Relaxed structures: amorphous SiO2/HfO2 with an oxide layer of 75% Zr and 25% Li

Each slab has the added oxide between SiO2 below and HfO2 above. Learned potentials melted, quenched and relaxed it. DFT then relaxed only its middle, for up to 12 steps.

A slab (Hf24Li2O109Si24Zr6), relaxed in r2SCAN:
165
Lattice="10.5 0 0 0 10.5 0 0 0 29" pbc="T T F"
O 4.976 3.59 5.429
O 7.311 4.863 5.481
O 5.118 6.359 5.489
O 6.064 8.851 5.541
O 5.819 0.955 5.63
O 8.697 2.614 5.735
O 8.28 0.032 5.762
O 0.345 1.408 5.808
O 3.318 1.573 5.907
Si 5.746 4.946 5.945
O 3.46 8.271 6.144
Si 4.845 2.131 6.181
O 9.864 5.05 6.239
Si 5.002 7.804 6.219
Si 6.719 10.214 6.166
Si 9.296 1.217 6.311
Si 8.514 4.124 6.293
Si 1.825 1.175 6.485
O 1.703 10.051 6.491
O 1.164 7.209 6.696
Si 2.095 8.552 6.971
Si 0.31 5.913 7.27
O 5.679 4.941 7.578
O 5.481 2.404 7.691
O 1.847 2.175 7.773
O 7.958 3.794 7.789
O 5.318 7.782 7.819
O 6.62 9.999 7.803
O 9.252 0.925 7.941
O 1.253 4.799 8.003
Si 6.4 3.652 8.262
O 9.771 6.56 8.296
O 2.117 8.838 8.569
Si 1.799 3.466 8.752
Si 5.643 9.071 8.752
O 8.858 8.914 8.97
O 4.357 10.012 9.07
Si 9.032 0.026 9.291
O 2.24 0.628 9.54
Si 9.329 7.455 9.548
O 0.559 2.827 9.683
Si 2.911 9.682 9.687
O 2.986 3.563 9.83
O 6.236 3.708 9.858
O 6.302 8.736 10.147
O 10.354 0.279 10.295
O 7.929 0.579 10.344
Si 1.038 1.39 10.255
O 8.032 6.811 10.29
O 10.468 7.545 10.672
Si 6.857 7.566 11.075
O 2.911 9.019 11.133
Si 3.034 2.839 11.342
O 4.55 2.253 11.379
Si 5.886 3.21 11.36
O 5.653 6.6 11.438
O 1.818 1.734 11.65
Si 7.748 1.038 11.919
O 7.27 2.575 11.905
Li 10.489 10.378 12.194
Si 0.131 7.394 12.3
O 2.682 3.925 12.437
O 5.478 4.34 12.425
O 6.433 0.282 12.466
O 7.222 8.317 12.497
O 1.484 6.528 12.613
Si 5.321 5.875 12.849
O 0.684 8.844 12.823
O 8.992 0.741 12.935
O 9.34 6.809 13.006
Zr 2.717 8.302 13.023
Si 6.209 9.408 13.235
O 3.864 6.474 13.288
O 4.627 9.132 13.33
Zr 2.337 5.069 13.95
O 6.32 6.188 14.091
Zr 8.223 7.293 14.655
O 6.598 9.309 14.79
O 4.005 4.411 14.904
O 2.66 9.016 14.937
Zr 9.326 0.296 15.06
O 9.262 8.869 15.142
O 0.92 4.296 15.182
O 4.659 1.057 15.405
O 1.514 6.692 15.418
Zr 4.555 9.572 15.572
O 9.367 5.994 15.696
O 0.557 0.6 15.859
Si 0.386 5.604 15.984
Zr 5.385 5.836 16.062
Hf 4.419 2.855 16.182
O 4.221 7.467 16.218
O 7.95 0.925 16.303
O 6.295 3.935 16.275
O 7.027 7.158 16.364
Hf 2.276 7.943 16.893
O 3.191 9.768 17.294
O 2.961 2.201 17.444
O 3.996 4.826 17.379
O 0.738 5.678 17.593
O 5.647 9.406 17.597
Hf 1.476 0.695 17.664
O 0.728 9.108 17.749
O 0.403 2.387 17.807
Hf 6.885 0.584 17.93
O 5.479 2.204 17.872
Li 1.816 3.825 18.049
Hf 6.859 3.852 18.223
O 6.097 5.84 18.196
Hf 6.948 7.788 18.247
O 8.09 9.611 18.583
O 8.725 4.386 18.674
O 3.214 7.454 18.721
O 7.838 2.061 18.89
O 8.721 7.253 18.957
Hf 4.207 5.614 19.229
Hf 4.201 9.378 19.234
Hf 9.743 2.498 19.32
Hf 10.083 5.775 19.286
Hf 9.919 9.065 19.282
Hf 4.031 2.236 19.397
O 2.923 0.514 19.483
O 0.121 0.516 19.596
O 3.085 3.989 19.61
O 5.562 0.443 19.754
O 5.643 3.936 19.824
O 5.612 7.754 19.791
O 0.434 4.038 19.905
O 0.547 7.489 19.89
O 4.452 2.267 21.46
O 9.703 2.263 21.459
O 4.455 5.76 21.454
O 9.702 5.764 21.455
O 4.452 9.276 21.452
O 9.701 9.275 21.451
O 6.978 2.261 21.648
O 1.725 9.266 21.648
O 1.728 2.265 21.658
O 1.725 5.762 21.652
O 6.976 5.758 21.655
O 6.974 9.261 21.652
Hf 0.609 0.515 21.943
Hf 5.859 0.512 21.941
Hf 0.611 4.011 21.946
Hf 5.859 4.008 21.946
Hf 0.612 7.515 21.939
Hf 5.865 7.51 21.942
Hf 3.196 2.263 23.046
Hf 8.443 2.259 23.041
Hf 3.197 5.762 23.037
Hf 8.447 5.758 23.04
Hf 3.196 9.266 23.036
Hf 8.447 9.263 23.037
O 4.485 0.515 23.414
O 9.734 0.511 23.416
O 4.487 4.013 23.418
O 9.735 4.014 23.414
O 4.489 7.515 23.407
O 9.739 7.516 23.408
O 2.043 0.512 23.47
O 7.292 0.512 23.466
O 2.047 4.016 23.472
O 7.295 4.007 23.471
O 2.05 7.514 23.46
O 7.3 7.51 23.466

A slab (Hf24Li2O109Si24Zr6), relaxed in r2SCAN:
165
Lattice="10.5 0 0 0 10.5 0 0 0 30" pbc="T T F"
O 4.485 0.013 5.362
O 4.401 7.62 5.424
O 4.502 2.638 5.908
O 2.312 8.982 6.002
Si 3.951 9.093 5.96
O 3.802 5.15 6.104
Si 5.057 1.201 6.359
O 6.688 1.162 6.524
O 2.048 3.235 6.736
Si 4.222 6.594 6.705
Si 3.596 3.694 6.752
O 0.42 6.954 7.138
Si 1.615 8.083 7.211
O 8.996 0.065 7.41
O 10.227 4.294 7.361
O 5.656 6.439 7.447
O 4.698 9.013 7.424
O 8.428 6.353 7.637
O 2.917 7.122 7.62
Si 7.608 0.792 7.84
Si 0.862 3.185 7.836
O 4.47 0.941 7.876
Si 9.959 5.845 7.877
O 0.477 1.61 8.019
O 0.916 9.347 8.012
Si 10.395 0.1 8.273
O 4.059 3.789 8.3
Si 6.963 6.134 8.339
O 6.933 4.547 8.63
Si 5.059 10.08 8.572
O 8.03 2.126 8.711
O 6.671 10.283 8.738
O 1.39 3.783 9.263
Si 5.404 4.07 9.422
O 10.274 5.82 9.464
O 6.72 7.088 9.582
O 10.274 10.418 9.944
O 4.5 9.835 10.019
Si 7.863 2.648 10.191
Si 0.116 4.394 10.189
O 6.229 2.945 10.304
O 9.17 3.625 10.366
O 7.902 9.123 10.595
O 2.081 9.396 10.601
O 4.78 4.976 10.688
Si 7.351 7.645 10.943
O 8.113 1.423 11.185
Si 0.561 9.616 11.185
Si 3.411 10.08 11.162
O 8.359 6.564 11.529
O 0.106 8.098 11.526
Si 7.763 10.417 11.579
O 0.625 4.765 11.656
O 3.085 0.951 11.897
Li 2.512 2.687 12.031
O 6.133 7.809 12.016
O 6.247 10.452 12.15
Si 4.7 5.023 12.373
Zr 10.15 6.402 12.373
O 4.012 9.27 12.498
O 0.723 10.383 12.63
O 8.762 9.985 12.714
O 4.128 3.526 12.784
Si 5.602 9.12 12.774
O 6.214 5.221 12.999
O 3.636 6.134 12.994
Zr 2.446 10.431 13.874
O 8.909 5.641 13.969
O 1.04 6.295 13.965
Si 2.623 6.832 14.139
O 2.293 8.401 14.052
Si 7.295 5.42 14.207
O 2.459 2.1 14.261
Si 3.994 2.774 14.286
O 5.955 8.972 14.347
O 4.903 1.462 14.505
Hf 9.421 10.384 14.454
O 9.633 1.939 14.556
O 8.646 8.552 14.973
O 7.517 0.589 15.074
O 0.881 0.185 15.234
O 7.141 4.196 15.244
O 6.797 6.653 15.24
O 4.209 3.947 15.326
Si 7.116 8.289 15.334
O 1.563 4.223 15.44
Hf 0.817 2.342 15.646
O 3.623 9.926 15.595
O 3.164 6.608 15.666
Hf 0.104 5.648 15.773
Zr 8.025 2.412 15.883
Zr 5.507 0.286 16.108
O 9.801 3.673 16.275
O 0.898 7.53 16.648
O 6.589 8.896 16.733
Hf 3.137 4.731 16.826
Zr 2.6 8.685 16.851
O 6.234 1.928 16.959
O 9.007 6.065 17.007
Zr 6.912 5.407 17.237
O 8.759 1.096 17.34
O 0.668 1.912 17.644
O 3.033 2.944 17.634
O 4.963 5.146 17.665
O 0.987 5.276 17.67
O 7.784 3.692 17.846
O 4.023 0.381 17.945
O 9.241 8.739 17.886
O 1.502 9.953 17.924
Hf 9.944 3.904 18.393
Hf 10.387 7.137 18.428
O 3.865 8.133 18.417
Hf 10.12 0.108 18.478
O 6.715 6.787 18.618
O 6.368 10.393 18.738
Hf 2.41 1.397 18.765
Hf 7.214 1.773 18.815
Li 4.442 3.554 18.904
Hf 7.471 8.666 18.886
O 9.576 5.559 19.528
O 8.97 2.455 19.595
O 3.303 5.095 19.641
Hf 4.597 9.745 19.552
O 5.832 2.666 19.811
O 8.642 10.216 19.845
O 0.79 3.528 19.873
Hf 4.534 6.623 19.878
O 0.341 8.165 20.017
O 0.686 0.844 20.132
O 3.279 2.428 20.326
O 5.87 8.404 20.403
O 3.034 10.427 20.424
O 8.384 7.671 20.631
Hf 2.279 4.167 21.124
O 3.267 7.491 21.139
Hf 10.092 2.388 21.267
Hf 9.684 5.982 21.536
O 5.62 6.058 21.514
Hf 9.578 9.306 21.515
Hf 4.923 2.39 21.629
O 5.743 0.316 21.673
O 1.198 5.686 21.818
Hf 2.101 0.595 22.053
O 9.291 4.02 22.099
Hf 6.964 7.638 22.135
O 9.25 0.852 22.196
O 1.349 2.523 22.226
O 3.983 4.147 22.327
O 6.771 2.727 22.391
O 0.816 9.65 22.357
O 10.229 7.561 22.605
Hf 1.821 7.719 22.608
O 8.027 6.06 22.841
O 7.906 9.318 22.752
O 3.818 1.338 22.877
Hf 7.539 0.976 23.311
O 2.938 9.451 23.309
Hf 4.857 9.903 23.29
Hf 4.625 5.86 23.35
Hf 7.663 4.103 23.526
O 5.423 7.931 23.461
O 2.871 6.592 23.853
O 6.009 4.862 24.325
O 8.262 2.447 24.43
O 6.097 0.284 24.481

A slab (Hf24Li2O109Si24Zr6), relaxed in r2SCAN:
165
Lattice="10.5 0 0 0 10.5 0 0 0 29" pbc="T T F"
O 0.985 2.749 5.273
O 1.237 5.369 5.399
O 4.037 5.784 5.471
O 2.121 0.061 5.647
O 10.129 0.573 5.648
O 2.299 7.861 5.625
O 9.185 4.072 5.855
Si 2.515 6.272 5.948
Si 1.067 1.28 5.982
O 7.373 2.01 6.035
Si 0.334 4.105 5.97
O 6.572 4.59 5.958
O 6.233 7.219 6.019
O 8.583 8.67 5.952
Si 5.492 5.781 6.285
Si 7.741 3.559 6.486
Si 1.964 9.177 6.522
O 6.373 9.893 6.492
Si 9.562 9.841 6.56
Si 7.108 8.425 6.651
Si 7.122 0.737 7.05
O 0.416 9.106 7.072
O 8.574 0.166 7.577
O 1.441 1.63 7.551
O 0.587 4.054 7.571
O 2.531 6.176 7.565
O 5.068 5.57 7.845
O 2.905 9.26 7.848
O 7.752 3.458 8.142
O 3.155 3.699 8.115
O 7.347 8.009 8.211
O 6.284 1.317 8.306
Si 1.657 3.068 8.287
Si 3.575 5.255 8.399
Si 6.766 2.661 9.145
Si 2.664 9.066 9.543
Si 7.506 7.98 9.79
O 1.201 3.089 9.855
O 3.802 5.617 9.946
O 5.318 2.943 9.951
O 1.203 8.358 9.956
O 2.762 0.046 10.138
Li 4.44 0.803 10.057
O 0.827 5.798 10.071
O 9.067 7.532 10.091
O 3.895 8.147 10.211
O 7.13 9.506 10.229
O 6.311 6.982 10.282
Si 0.151 7.242 10.543
O 7.57 2.691 10.572
Si 4.719 6.79 10.665
Si 0.652 4.351 10.822
Li 1.425 1.138 10.887
O 9.624 4.394 11.303
Si 6.136 2.659 11.404
Si 7.149 10.344 11.62
O 8.635 0.438 11.735
O 5.959 1.035 11.653
O 1.499 4.101 12.211
O 4.844 6.219 12.184
O 10.499 7.099 12.178
O 0.297 1.783 12.415
O 5.717 3.669 12.552
O 6.759 9.283 12.722
Si 9.59 0.795 13.01
Zr 9.303 5.412 13.027
O 7.361 5.577 13.04
Si 5.765 5.253 13.142
Si 0.939 3.021 13.344
O 10.351 9.941 13.431
O 8.698 1.545 14.088
O 10.159 3.78 14.08
Zr 0.476 8.221 14.131
O 2.456 8.444 14.091
O 2.048 2.438 14.303
Si 6.661 9.012 14.322
O 5.158 8.317 14.42
O 5.252 5.349 14.648
O 9.967 6.416 14.615
O 7.956 8.149 14.677
Si 3.722 8.887 14.999
O 6.537 10.361 15.165
O 3.672 10.486 15.342
Zr 9.053 2.679 15.759
O 0.102 8.447 16.031
Zr 2.127 1.392 16.115
O 0.189 1.599 16.055
O 6.988 2.459 16.104
Hf 8.772 7.034 16.234
Zr 5.495 1.153 16.271
O 3.924 2.437 16.286
Zr 4.856 6.244 16.416
O 3.708 8.058 16.401
O 8.452 4.579 16.571
O 6.867 7.092 16.844
O 3.289 5.189 16.991
O 8.654 8.943 17.538
O 1.969 10.222 17.729
O 5.332 10.108 17.814
O 8.805 2.221 17.919
O 5.602 4.829 17.869
O 2.072 2.415 17.985
Hf 7.289 3.596 18.026
O 9.756 6.765 17.954
Hf 3.792 3.581 18.12
Hf 0.19 8.756 18.111
O 5.543 2.271 18.167
O 1.897 7.608 18.218
Hf 6.882 8.734 18.326
O 5.094 7.452 18.387
Hf 3.503 8.88 18.419
O 10.497 10.403 19.313
Hf 1.819 1.153 19.539
O 7.535 5.087 19.472
O 7.235 10.411 19.548
Hf 8.966 1.219 19.641
Hf 5.432 0.992 19.703
O 3.748 5.142 19.66
Hf 5.659 6.046 19.682
Hf 2.053 6.279 19.718
O 3.634 10.451 19.744
O 0.47 5.057 19.776
Hf 9.344 6.075 19.754
O 3.705 2.458 20.039
O 7.149 7.615 20.007
O 7.209 2.465 20.081
O 0.136 7.728 20.116
O 0.188 2.278 20.158
O 3.493 7.795 20.191
O 5.447 1.29 21.749
O 8.948 1.289 21.744
O 5.445 6.543 21.749
O 1.938 1.286 21.751
O 1.935 6.538 21.753
O 8.942 6.542 21.755
O 5.443 3.814 21.941
O 8.941 3.817 21.942
O 1.95 9.063 21.948
O 5.45 9.066 21.939
O 8.953 9.064 21.947
O 1.94 3.81 21.951
Hf 0.189 2.696 22.234
Hf 3.693 2.699 22.236
Hf 7.194 2.698 22.23
Hf 0.199 7.947 22.241
Hf 3.699 7.949 22.234
Hf 7.199 7.949 22.235
Hf 1.951 0.032 23.336
Hf 5.452 0.031 23.331
Hf 8.952 0.035 23.332
Hf 1.941 5.282 23.336
Hf 5.444 5.283 23.33
Hf 8.942 5.282 23.336
O 0.194 1.321 23.705
O 3.696 1.323 23.704
O 7.203 1.323 23.699
O 0.193 6.571 23.713
O 3.692 6.573 23.702
O 7.19 6.575 23.708
O 0.187 4.13 23.763
O 3.695 4.134 23.761
O 7.191 4.133 23.759
O 0.204 9.379 23.768
O 3.705 9.382 23.763
O 7.199 9.382 23.761

A slab (Hf24Li2O109Si24Zr6), relaxed in r2SCAN:
165
Lattice="10.5 0 0 0 10.5 0 0 0 29" pbc="T T F"
O 5.09 1.649 5.378
O 2.459 2.173 5.393
O 3.092 10.142 5.36
O 7.808 2.2 5.643
O 2.63 7.328 5.667
Si 3.602 1.123 5.863
O 6.095 4.151 5.904
O 10.441 2.784 5.958
O 9.418 0.23 6.121
Si 6.279 2.517 6.095
O 2.141 4.635 6.051
O 0.182 6.115 6.113
Si 3.26 8.761 6.211
Si 1.507 3.139 6.29
Si 9.194 1.832 6.419
Si 1.749 6.162 6.443
O 4.846 8.746 6.434
O 8.343 5.433 6.55
O 9.32 8.074 6.678
O 6.265 6.781 6.85
Si 6.777 5.261 6.895
Si 9.443 6.507 7.049
O 7.219 9.412 6.973
Si 8.832 9.543 7.074
Si 6.088 8.315 7.34
O 3.617 1.126 7.494
O 6.202 2.205 7.694
O 2.619 8.9 7.688
O 1.699 2.822 7.885
O 8.988 1.961 8.044
O 1.749 6.509 8.051
O 6.53 4.688 8.395
Si 3.077 2.262 8.521
O 4.138 3.494 8.621
O 9.324 9.931 8.572
O 9.465 6.393 8.681
Si 5.746 3.326 8.772
Si 2.61 7.685 8.763
O 5.972 8.357 8.973
O 3.969 6.852 9.077
Si 9.096 0.899 9.273
O 2.949 1.472 9.947
O 9.982 4.037 9.914
Si 5.159 7.456 10.001
O 1.844 8.326 10.021
Si 9.725 5.616 10.091
O 7.746 0.847 10.172
O 10.285 1.439 10.233
O 6.15 2.922 10.27
O 6.089 6.391 10.721
O 5.216 0.586 10.95
O 0.512 6.255 10.865
Si 6.546 1.523 10.995
Si 10.422 2.887 10.982
O 8.509 5.769 11.127
O 4.523 8.36 11.16
Si 3.694 0.987 11.296
Si 1.055 7.696 11.29
O 1.461 3.201 11.379
O 7.892 8.291 11.602
Si 7.361 6.742 11.685
O 10.469 8.709 11.862
O 3.014 10.21 12.071
O 9.536 2.923 12.335
Si 3.497 8.69 12.331
O 3.717 2.257 12.387
O 2.287 7.559 12.391
O 6.802 1.838 12.562
Si 9.028 8.935 12.613
Si 2.214 2.973 12.796
O 8.812 0.001 12.863
O 6.881 6.492 13.184
O 2.447 4.383 13.539
O 1.484 1.788 13.596
Zr 8.703 1.789 13.732
O 4.181 8.242 13.742
O 8.991 8.13 14.01
O 5.041 4.365 14.103
Zr 3.814 5.967 14.098
Zr 5.402 2.248 14.163
O 4.891 0.401 14.522
O 7.27 2.792 14.93
Hf 7.386 7.346 14.927
O 9.8 1.255 15.307
O 5.407 6.608 15.337
Li 1.687 4.413 15.401
Zr 1.289 0.951 15.456
Hf 4.642 9.199 15.485
O 2.753 6.059 15.67
O 6.711 9.145 15.751
O 2.695 9.87 15.83
Zr 6.158 4.66 15.914
O 7.882 5.755 15.883
O 2.099 2.626 16.004
O 4.976 2.753 16.081
Hf 3.496 2.945 17.4
O 4.574 4.845 17.369
O 4.171 8.241 17.371
O 1.102 0.552 17.522
O 6.536 0.89 17.671
O 3.755 0.943 17.832
O 7.01 4.175 17.773
O 1.979 4.51 17.778
Hf 2.963 6.307 17.779
O 1.625 7.855 17.782
Zr 7.71 9.546 17.774
O 6.827 7.762 17.885
Hf 2.658 9.689 18
Hf 7.91 2.366 18.105
O 9.42 8.626 18.062
Li 8.026 6.192 18.166
O 9.79 2.985 18.521
O 8.897 0.635 18.661
O 9.761 5.957 18.89
Hf 0.257 1.077 19.221
Hf 0.544 4.44 19.229
Hf 0.213 7.705 19.209
Hf 5.242 0.888 19.279
O 4.459 2.865 19.253
Hf 5.608 4.596 19.265
O 4.281 6.263 19.34
Hf 5.449 7.933 19.279
O 4.158 9.621 19.503
O 1.523 2.615 19.746
O 1.675 6.182 19.725
O 1.311 9.714 19.68
O 6.736 9.675 19.669
O 6.932 2.579 19.774
O 6.806 6.138 19.819
O 0.375 0.917 21.375
O 5.624 0.912 21.386
O 0.37 4.413 21.375
O 5.62 4.407 21.388
O 0.372 7.915 21.376
O 5.621 7.903 21.388
O 2.904 0.912 21.57
O 8.152 0.91 21.58
O 2.9 4.416 21.573
O 8.147 4.407 21.588
O 2.901 7.914 21.572
O 8.15 7.909 21.583
Hf 1.786 2.663 21.854
Hf 7.035 2.657 21.875
Hf 1.785 6.164 21.856
Hf 7.035 6.158 21.874
Hf 1.787 9.664 21.856
Hf 7.039 9.659 21.87
Hf 4.37 0.91 22.967
Hf 9.627 0.911 22.965
Hf 4.369 4.411 22.969
Hf 9.627 4.408 22.967
Hf 4.369 7.91 22.969
Hf 9.625 7.91 22.966
O 0.423 2.663 23.332
O 5.665 2.658 23.347
O 0.421 6.161 23.333
O 5.666 6.156 23.347
O 0.421 9.666 23.331
O 5.665 9.66 23.337
O 3.223 2.663 23.383
O 8.48 2.657 23.4
O 3.223 6.165 23.388
O 8.481 6.161 23.396
O 3.222 9.662 23.391
O 8.479 9.662 23.396

A slab (Hf24Li2O109Si24Zr6), relaxed in r2SCAN:
165
Lattice="10.5 0 0 0 10.5 0 0 0 29" pbc="T T F"
O 4.387 8.602 5.344
O 2.157 7.042 5.484
O 7.006 9.18 5.509
O 1.742 9.541 5.562
O 4.971 0.527 5.754
O 9.665 8.575 5.771
Si 2.89 8.423 5.919
Si 5.517 9.542 6.061
O 5.868 2.868 6.199
O 2.182 4.626 6.224
O 10.315 5.756 6.164
O 10.125 0.453 6.292
O 7.888 6.806 6.268
Si 8.16 8.385 6.343
O 8.047 4.34 6.368
Si 0.329 9.527 6.382
O 3.144 2.26 6.507
Si 1.388 6 6.461
Si 4.702 1.822 6.665
O 0.4 2.81 6.682
Si 8.85 5.644 6.832
Si 1.938 3.24 6.986
Si 7.188 3.207 7.09
O 8.286 2.009 7.246
Si 9.874 1.693 7.263
O 3.113 8.473 7.536
O 5.635 9.435 7.674
O 8.072 8.752 7.937
O 0.643 9.047 7.919
O 1.496 6.551 7.993
O 4.987 1.571 8.258
O 8.966 5.626 8.456
Si 1.843 8.073 8.461
O 1.97 3.516 8.571
O 6.578 3.609 8.56
O 10.328 1.296 8.748
Si 6.776 9.222 8.801
Si 5.54 2.655 9.378
O 6.69 7.613 9.366
Si 7.938 6.511 9.6
O 2.352 7.889 9.946
Si 2.601 3.224 10.01
O 4.213 3.358 9.997
O 6.943 10.181 10.055
Si 0.396 1.47 10.249
O 2.016 1.719 10.326
O 6.378 2.064 10.633
O 7.082 5.458 10.568
O 8.987 7.3 10.561
O 10.477 0.099 10.998
O 10.262 2.761 11.04
O 1.927 4.274 11.041
Si 3.429 7.667 11.13
O 4.658 6.594 11.154
O 4.14 9.115 11.213
Si 6.744 0.662 11.34
Si 6.037 5.925 11.749
Si 0.512 4.011 11.834
O 9.991 5.226 11.926
O 8.149 0.661 12.224
O 5.585 0.286 12.383
O 2.431 7.372 12.355
Si 9.702 10.449 12.409
Zr 9.078 6.927 12.479
Si 4.146 10.019 12.549
O 2.806 0.377 12.722
O 5.541 4.682 12.652
O 6.995 6.881 12.736
O 9.612 8.9 12.861
O 0.956 3.538 13.33
O 3.915 2.707 13.44
O 10.32 0.994 13.485
Si 5.265 3.535 13.777
Zr 2.176 1.893 13.902
O 6.612 2.648 13.916
O 4.246 9.055 13.862
Zr 8.592 2.249 14.111
Zr 1.739 7.32 14.156
O 10.461 6.518 14.259
Li 5.833 7.858 14.288
O 9.241 3.964 14.767
O 2.628 5.631 14.753
O 4.89 4.224 15.226
O 2.68 0.634 15.493
Zr 0.453 4.557 15.492
O 8.702 1.339 15.743
O 1.805 3.011 15.711
Si 4.004 5.494 15.683
O 5.031 6.745 15.674
O 2.313 8.237 15.811
Hf 3.967 9.503 15.844
O 5.907 9.084 15.95
Li 7.475 10.146 16.171
O 3.313 5.558 17.163
O 0.446 6.109 17.166
O 4.325 0.505 17.335
Hf 2.429 1.726 17.253
O 10.351 3.673 17.279
O 7.621 6.188 17.42
Hf 6.022 7.497 17.429
O 7.814 8.678 17.498
O 0.492 1.071 17.56
O 7.312 3.311 17.646
O 7.276 0.781 17.654
Zr 9.105 2.002 17.74
O 3.978 3.035 17.683
O 3.958 8.37 17.658
O 0.433 8.617 17.723
Hf 2.095 7.344 17.851
Hf 9.29 7.314 17.98
Hf 5.722 2.014 18.113
O 5.51 5.821 18.736
O 2.401 0.549 19.023
Hf 0.399 4.595 19.044
Hf 3.794 4.604 19.011
Hf 7.365 4.777 18.987
Hf 4.048 9.853 19.14
Hf 7.499 9.929 19.143
Hf 0.536 10.109 19.078
O 9.221 0.576 19.263
O 9.239 5.84 19.322
O 2.099 5.894 19.277
O 2.051 3.337 19.407
O 5.85 8.541 19.359
O 9.207 3.288 19.521
O 2.235 8.588 19.54
O 5.654 0.62 19.568
O 5.659 3.417 19.596
O 9.171 8.55 19.604
O 0.435 4.474 21.197
O 3.935 4.475 21.199
O 7.437 4.471 21.198
O 0.443 9.725 21.193
O 3.942 9.72 21.194
O 7.436 9.723 21.196
O 0.436 1.949 21.391
O 3.938 1.947 21.384
O 7.434 1.946 21.389
O 0.432 7.197 21.392
O 3.936 7.195 21.395
O 7.44 7.193 21.386
Hf 2.187 3.064 21.677
Hf 5.685 3.066 21.679
Hf 9.184 3.064 21.68
Hf 2.185 8.311 21.677
Hf 5.689 8.312 21.678
Hf 9.185 8.314 21.677
Hf 0.437 0.476 22.778
Hf 3.938 0.476 22.776
Hf 7.435 0.478 22.78
Hf 0.431 5.726 22.783
Hf 3.933 5.725 22.784
Hf 7.436 5.728 22.781
O 2.19 9.68 23.148
O 9.19 9.687 23.145
O 2.19 1.622 23.201
O 5.684 1.627 23.207
O 9.184 1.627 23.206
O 2.183 4.43 23.153
O 5.683 4.434 23.154
O 9.184 4.434 23.153
O 2.18 6.872 23.207
O 5.689 6.875 23.205
O 9.182 6.878 23.212
O 5.689 9.683 23.151
